Relaxed surfaces of TaAu2 (I4/mmm)

Miller indices refer to the conventional cell with roughly a = 3.4 Å, c = 8.8 Å. A slab's termination, or an adsorbate's site, needn't be the most stable one. Unless it was free, the lattice is the bulk crystal's, which may come from another functional.

A (110) slab (12 Au and 6 Ta atoms), relaxed in r2SCAN+rVV10 with the first 6 atoms held:
18
Lattice="4.8124 0 0 -2.4062 4.4249 0 0 0 26.9309" pbc="T T F"
Ta 0 0 12.262
Au 2.406 1.494 12.262
Au 0 2.931 12.262
Ta 2.406 0 14.669
Au 0 1.494 14.669
Au 2.406 2.931 14.669
Au 2.406 1.495 7.233
Au 0 2.93 7.233
Ta 0 0 7.635
Ta 2.406 0 9.632
Au 0 1.52 9.898
Au 2.406 2.905 9.898
Au 2.406 1.52 17.033
Au 0 2.905 17.033
Ta 0 0 17.299
Ta 2.406 0 19.296
Au 0 1.495 19.698
Au 2.406 2.93 19.698

A (001) slab (8 Au and 4 Ta atoms), relaxed in r2SCAN+rVV10:
12
Lattice="3.4029 0 0 0 3.4029 0 0 0 31.163" pbc="T T F"
Au 0 0 7.446
Ta 1.701 1.701 8.894
Au 0 0 10.45
Au 1.701 1.701 11.886
Ta 0 0 13.373
Au 1.701 1.701 14.863
Au 0 0 16.3
Ta 1.701 1.701 17.79
Au 0 0 19.277
Au 1.701 1.701 20.713
Ta 0 0 22.269
Au 1.701 1.701 23.717

A (211) slab (40 Au and 20 Ta atoms), relaxed in r2SCAN+rVV10 with the first 26 atoms held:
60
Lattice="5.0368 0 0 -1.8602 13.5655 0 0 0 29.8979" pbc="T T F"
Au 0.163 0.937 11.949
Au 1.751 7.719 11.949
Ta 2.738 2.246 12.446
Ta -0.711 9.028 12.446
Au 0.276 3.555 12.943
Au 1.864 10.337 12.943
Au 2.901 4.889 13.449
Au -0.548 11.672 13.449
Ta 0.439 6.198 13.946
Ta 2.027 12.981 13.946
Au 1.425 0.725 14.443
Au 3.013 7.507 14.443
Au 4.05 2.059 14.949
Au 0.602 8.842 14.949
Ta 1.588 3.368 15.446
Ta 3.177 10.151 15.446
Au 4.163 4.677 15.942
Au 0.714 11.46 15.942
Au 1.751 6.012 16.449
Au -1.697 12.795 16.449
Ta 2.738 0.538 16.945
Ta -0.711 7.321 16.945
Au 0.276 1.847 17.442
Au 1.864 8.63 17.442
Au 2.901 3.182 17.949
Au -0.548 9.965 17.949
Au 0.423 2.318 7.416
Ta 3.056 3.458 7.982
Au 0.558 4.969 8.118
Ta -0.759 10.981 8.479
Au 1.841 12.167 8.535
Au 3.121 6.197 8.633
Au 1.291 0.021 8.87
Ta 3.801 1.268 9.417
Ta 0.71 7.347 9.38
Au 3.277 8.785 9.627
Au 1.389 2.554 10.065
Au 0.884 10.122 10.34
Au 4.003 3.874 10.506
Ta 1.525 5.208 10.863
Ta 3.404 11.55 10.865
Au 0.829 13.049 11.399
Au 4.123 6.445 11.462
Ta 1.945 11.335 18.581
Ta 0.418 4.297 18.795
Au 3.007 5.717 18.933
Au -0.546 12.665 18.912
Au 0.637 7.052 19.362
Au 3.963 0.549 19.461
Ta 3.284 8.368 19.885
Ta 1.581 1.859 20.029
Au 0.899 9.572 20.611
Ta 1.079 12.217 21.033
Au 4.204 2.75 21.106
Au 3.485 10.851 21.091
Ta -0.648 5.419 21.248
Au 1.79 4.109 21.428
Au 0.575 0.005 21.743
Au 1.916 6.803 21.864
Au -0.666 7.969 22.288
